Relaxed structures: Rb2KYF6

In Rb2KYF6, every K atom was replaced by Ag or Cs. Each began in the structure of Rb2KYF6, and the atoms and the lattice relaxed within its symmetry.

Rb2KYF6 (Fm-3m), unstable to distortion according to a learned potential, relaxed in PBEsol (VASP):
{"group": "Fm-3m", "cell": {"a": 9.299}, "sites": [["F", "24e", 0, 0, 0.2688], ["K", "4a", 0, 0, 0], ["Rb", "8c", 0.25, 0.25, 0.25], ["Y", "4b", 0, 0, 0.5]]}

Rb2KYF6 (Fm-3m), unstable to distortion according to a learned potential, relaxed in r2SCAN (VASP):
{"group": "Fm-3m", "cell": {"a": 9.314}, "sites": [["F", "24e", 0, 0, 0.2684], ["K", "4a", 0, 0, 0], ["Rb", "8c", 0.25, 0.25, 0.25], ["Y", "4b", 0, 0, 0.5]]}

Rb2KYF6 (Fm-3m), unstable to distortion according to a learned potential, relaxed in LDA (Quantum ESPRESSO):
{"group": "Fm-3m", "cell": {"a": 9.082}, "sites": [["F", "24e", 0, 0, 0.2662], ["K", "4a", 0, 0, 0], ["Rb", "8c", 0.25, 0.25, 0.25], ["Y", "4b", 0, 0, 0.5]]}

Rb2AgYF6 (Fm-3m), unstable to distortion according to a learned potential, relaxed in HSE06 (VASP):
{"group": "Fm-3m", "cell": {"a": 9.185}, "sites": [["Ag", "4a", 0, 0, 0], ["F", "24e", 0, 0, 0.2654], ["Rb", "8c", 0.25, 0.25, 0.25], ["Y", "4b", 0, 0, 0.5]]}

Rb2AgYF6 (Fm-3m), unstable to distortion according to a learned potential, relaxed in PBEsol (VASP):
{"group": "Fm-3m", "cell": {"a": 9.066}, "sites": [["Ag", "4a", 0, 0, 0], ["F", "24e", 0, 0, 0.2633], ["Rb", "8c", 0.25, 0.25, 0.25], ["Y", "4b", 0, 0, 0.5]]}

Rb2AgYF6 (Fm-3m), unstable to distortion according to a learned potential, relaxed in r2SCAN (VASP):
{"group": "Fm-3m", "cell": {"a": 9.098}, "sites": [["Ag", "4a", 0, 0, 0], ["F", "24e", 0, 0, 0.2633], ["Rb", "8c", 0.25, 0.25, 0.25], ["Y", "4b", 0, 0, 0.5]]}

Rb2AgYF6 (Fm-3m), unstable to distortion according to a learned potential, relaxed in LDA (Quantum ESPRESSO):
{"group": "Fm-3m", "cell": {"a": 8.876}, "sites": [["Ag", "4a", 0, 0, 0], ["F", "24e", 0, 0, 0.2613], ["Rb", "8c", 0.25, 0.25, 0.25], ["Y", "4b", 0, 0, 0.5]]}

Rb2CsYF6 (Fm-3m), unstable to distortion according to a learned potential, relaxed in HSE06 (VASP):
{"group": "Fm-3m", "cell": {"a": 9.915}, "sites": [["Cs", "4a", 0, 0, 0], ["F", "24e", 0, 0, 0.2821], ["Rb", "8c", 0.25, 0.25, 0.25], ["Y", "4b", 0, 0, 0.5]]}

Rb2CsYF6 (Fm-3m), unstable to distortion according to a learned potential, relaxed in PBEsol (VASP):
{"group": "Fm-3m", "cell": {"a": 9.812}, "sites": [["Cs", "4a", 0, 0, 0], ["F", "24e", 0, 0, 0.2806], ["Rb", "8c", 0.25, 0.25, 0.25], ["Y", "4b", 0, 0, 0.5]]}

Rb2CsYF6 (Fm-3m), unstable to distortion according to a learned potential, relaxed in r2SCAN (VASP):
{"group": "Fm-3m", "cell": {"a": 9.863}, "sites": [["Cs", "4a", 0, 0, 0], ["F", "24e", 0, 0, 0.2811], ["Rb", "8c", 0.25, 0.25, 0.25], ["Y", "4b", 0, 0, 0.5]]}

Rb2CsYF6 (Fm-3m), unstable to distortion according to a learned potential, relaxed in LDA (Quantum ESPRESSO):
{"group": "Fm-3m", "cell": {"a": 9.601}, "sites": [["Cs", "4a", 0, 0, 0], ["F", "24e", 0, 0, 0.2786], ["Rb", "8c", 0.25, 0.25, 0.25], ["Y", "4b", 0, 0, 0.5]]}

Rb2AgYF6 (Fm-3m), held on the lattice of Rb2KYF6, relaxed in HSE06 (VASP):
{"group": "Fm-3m", "cell": {"a": 9.394}, "sites": [["Ag", "4a", 0, 0, 0], ["F", "24e", 0, 0, 0.2684], ["Rb", "8c", 0.25, 0.25, 0.25], ["Y", "4b", 0, 0, 0.5]]}

Rb2AgYF6 (Fm-3m), held on the lattice of Rb2KYF6, relaxed in PBEsol (VASP):
{"group": "Fm-3m", "cell": {"a": 9.299}, "sites": [["Ag", "4a", 0, 0, 0], ["F", "24e", 0, 0, 0.2665], ["Rb", "8c", 0.25, 0.25, 0.25], ["Y", "4b", 0, 0, 0.5]]}

Rb2AgYF6 (Fm-3m), held on the lattice of Rb2KYF6, relaxed in r2SCAN (VASP):
{"group": "Fm-3m", "cell": {"a": 9.314}, "sites": [["Ag", "4a", 0, 0, 0], ["F", "24e", 0, 0, 0.2662], ["Rb", "8c", 0.25, 0.25, 0.25], ["Y", "4b", 0, 0, 0.5]]}

Rb2AgYF6 (Fm-3m), held on the lattice of Rb2KYF6, relaxed in LDA (Quantum ESPRESSO):
{"group": "Fm-3m", "cell": {"a": 9.082}, "sites": [["Ag", "4a", 0, 0, 0], ["F", "24e", 0, 0, 0.2639], ["Rb", "8c", 0.25, 0.25, 0.25], ["Y", "4b", 0, 0, 0.5]]}
